Relaxed structures from a DFT study of cyclo[CH2CH2CHCHCH] adsorbed on Mo/N-terminated β-Mo2N(001)

They can include metastable forms and reference structures, such as a clean host or a free molecule. Learned potentials proposed many of the starting structures, and made any amorphous part.

A slab (C5H7Mo72N36), relaxed in rev-vdW-DF2 with the first 72 atoms held:
120
Lattice="12.0037 0 0 -3.0009 9.0027 0 0 0 27.5" pbc="T T F"
Mo 1.511 1.5 6
Mo 7.512 1.5 6
Mo -1.49 4.501 6
Mo 4.511 4.501 6
Mo 1.51 7.502 6
Mo 7.512 7.502 6
N 0.01 0 6.094
N 6.012 0 6.094
N 3.011 3.001 6.094
N 9.013 3.001 6.094
N 0.01 6.002 6.094
N 6.012 6.002 6.094
Mo 4.511 1.5 6.189
Mo 10.513 1.5 6.189
Mo 1.511 4.501 6.189
Mo 7.512 4.501 6.189
Mo -1.49 7.502 6.189
Mo 4.511 7.502 6.189
Mo 3.011 0 7.997
Mo 9.013 0 7.997
Mo 0.01 3.001 7.997
Mo 6.012 3.001 7.997
Mo 3.011 6.002 7.997
Mo 9.013 6.002 7.997
N 1.511 1.5 8.091
N 7.512 1.5 8.091
N -1.49 4.501 8.091
N 4.511 4.501 8.091
N 1.51 7.502 8.091
N 7.512 7.502 8.091
Mo 0.01 0 8.185
Mo 6.012 0 8.185
Mo 3.011 3.001 8.185
Mo 9.013 3.001 8.185
Mo 0.01 6.002 8.185
Mo 6.012 6.002 8.185
Mo 4.511 1.5 9.993
Mo 10.513 1.5 9.993
Mo 1.511 4.501 9.993
Mo 7.512 4.501 9.993
Mo -1.49 7.502 9.993
Mo 4.511 7.502 9.993
N 3.011 0 10.088
N 9.013 0 10.088
N 0.01 3.001 10.088
N 6.012 3.001 10.088
N 3.011 6.002 10.088
N 9.013 6.002 10.088
Mo 1.511 1.5 10.182
Mo 7.512 1.5 10.182
Mo -1.49 4.501 10.182
Mo 4.511 4.501 10.182
Mo 1.51 7.502 10.182
Mo 7.512 7.502 10.182
Mo 0.01 0 11.99
Mo 6.012 0 11.99
Mo 3.011 3.001 11.99
Mo 9.013 3.001 11.99
Mo 0.01 6.002 11.99
Mo 6.012 6.002 11.99
N 4.511 1.5 12.084
N 10.513 1.5 12.084
N 1.511 4.501 12.084
N 7.512 4.501 12.084
N -1.49 7.502 12.084
N 4.511 7.502 12.084
Mo 3.011 0 12.178
Mo 9.013 0 12.178
Mo 0.01 3.001 12.178
Mo 6.012 3.001 12.178
Mo 3.011 6.002 12.178
Mo 9.013 6.002 12.178
N 0.017 5.992 14.037
N 0.006 0.011 14.065
N 3.022 2.995 14.053
N 8.999 3.015 14.062
N 6.013 6.012 14.061
Mo 1.518 7.487 14.121
N 3.004 9.001 14.053
Mo 1.499 1.494 14.151
Mo 7.501 1.512 14.159
Mo 10.509 1.525 14.245
Mo -1.482 4.519 14.168
Mo 4.519 4.492 14.157
Mo -1.512 7.49 14.215
Mo 7.52 7.522 14.165
Mo 4.536 1.52 14.255
Mo 1.509 4.485 14.254
Mo 7.475 4.486 14.257
Mo 4.51 7.505 14.257
Mo 6.063 0.037 16.047
Mo 8.986 0.015 15.973
Mo 0.017 3.005 15.993
Mo 3.013 3.038 16.047
Mo 6.009 2.998 15.982
Mo 3.026 5.993 15.986
Mo 9.037 6.055 16.008
Mo 9.01 3.001 16.052
Mo 5.952 5.982 16.057
Mo -0.039 6.057 16.067
Mo -2.953 8.897 16.134
Mo -0.035 8.945 16.11
N 1.622 7.492 16.234
N 1.507 1.535 16.265
N -1.494 4.491 16.311
N 7.401 7.501 16.281
N 7.519 1.538 16.36
N 4.515 4.47 16.357
C -2.198 7.505 17.754
C -0.718 7.452 17.756
H 11.727 0.498 18.014
H -0.193 6.496 18.114
H 9.267 6.552 18.068
C -0.195 8.703 18.306
C -2.635 8.71 18.582
H 0.788 8.692 18.788
H 1.644 1.467 18.956
C 1.671 0.373 19.079
H 8.654 8.447 19.377
H 1.784 0.169 20.159

A slab (C5H7Mo72N36), relaxed in rev-vdW-DF2 with the first 72 atoms held:
120
Lattice="12.0037 0 0 -3.0009 9.0027 0 0 0 27.5" pbc="T T F"
Mo 1.511 1.5 6
Mo 7.512 1.5 6
Mo -1.49 4.501 6
Mo 4.511 4.501 6
Mo 1.51 7.502 6
Mo 7.512 7.502 6
N 0.01 0 6.094
N 6.012 0 6.094
N 3.011 3.001 6.094
N 9.013 3.001 6.094
N 0.01 6.002 6.094
N 6.012 6.002 6.094
Mo 4.511 1.5 6.189
Mo 10.513 1.5 6.189
Mo 1.511 4.501 6.189
Mo 7.512 4.501 6.189
Mo -1.49 7.502 6.189
Mo 4.511 7.502 6.189
Mo 3.011 0 7.997
Mo 9.013 0 7.997
Mo 0.01 3.001 7.997
Mo 6.012 3.001 7.997
Mo 3.011 6.002 7.997
Mo 9.013 6.002 7.997
N 1.511 1.5 8.091
N 7.512 1.5 8.091
N -1.49 4.501 8.091
N 4.511 4.501 8.091
N 1.51 7.502 8.091
N 7.512 7.502 8.091
Mo 0.01 0 8.185
Mo 6.012 0 8.185
Mo 3.011 3.001 8.185
Mo 9.013 3.001 8.185
Mo 0.01 6.002 8.185
Mo 6.012 6.002 8.185
Mo 4.511 1.5 9.993
Mo 10.513 1.5 9.993
Mo 1.511 4.501 9.993
Mo 7.512 4.501 9.993
Mo -1.49 7.502 9.993
Mo 4.511 7.502 9.993
N 3.011 0 10.088
N 9.013 0 10.088
N 0.01 3.001 10.088
N 6.012 3.001 10.088
N 3.011 6.002 10.088
N 9.013 6.002 10.088
Mo 1.511 1.5 10.182
Mo 7.512 1.5 10.182
Mo -1.49 4.501 10.182
Mo 4.511 4.501 10.182
Mo 1.51 7.502 10.182
Mo 7.512 7.502 10.182
Mo 0.01 0 11.99
Mo 6.012 0 11.99
Mo 3.011 3.001 11.99
Mo 9.013 3.001 11.99
Mo 0.01 6.002 11.99
Mo 6.012 6.002 11.99
N 4.511 1.5 12.084
N 10.513 1.5 12.084
N 1.511 4.501 12.084
N 7.512 4.501 12.084
N -1.49 7.502 12.084
N 4.511 7.502 12.084
Mo 3.011 0 12.178
Mo 9.013 0 12.178
Mo 0.01 3.001 12.178
Mo 6.012 3.001 12.178
Mo 3.011 6.002 12.178
Mo 9.013 6.002 12.178
N 3.015 9 14.021
N 0.005 0.004 14.054
Mo 1.513 1.524 14.146
Mo 7.494 1.476 14.135
N 3.001 3.012 14.051
N 9.009 3 14.058
N 0.001 6.022 14.063
N 6.01 5.997 14.059
Mo 4.511 1.491 14.247
Mo -1.5 4.511 14.164
Mo 4.483 4.499 14.177
Mo 7.555 4.535 14.248
Mo 1.543 7.525 14.175
Mo 7.526 7.485 14.158
Mo 10.509 1.502 14.254
Mo 1.52 4.516 14.258
Mo -1.508 7.497 14.262
Mo 4.495 7.493 14.275
Mo 0.007 3 15.973
Mo 6.001 2.964 16.004
Mo 3.013 5.993 16
Mo 6.019 6.014 16.049
Mo 9.019 5.998 15.979
Mo -0.003 9.002 15.973
Mo 6.034 8.995 15.97
Mo 8.957 9 16.046
Mo 3.055 2.926 16.128
Mo 9.055 3.04 16.052
Mo 0.016 5.966 16.054
Mo 5.91 0.11 16.18
N 7.612 1.483 16.238
N 1.46 1.5 16.263
N 4.512 4.519 16.31
N 1.503 7.484 16.302
N 7.523 7.473 16.348
N -1.476 4.517 16.357
C 5.337 1.735 17.806
C 3.874 1.984 18.026
H 6.049 2.624 17.999
H -0.207 8.939 17.951
C 5.773 0.472 18.387
C 3.364 0.665 18.629
H 3.721 2.823 18.735
H 6.768 0.408 18.836
H 1.488 7.832 19.127
C 1.596 8.926 19.187
H 2.573 0.835 19.376
H 4.725 0.182 20.255
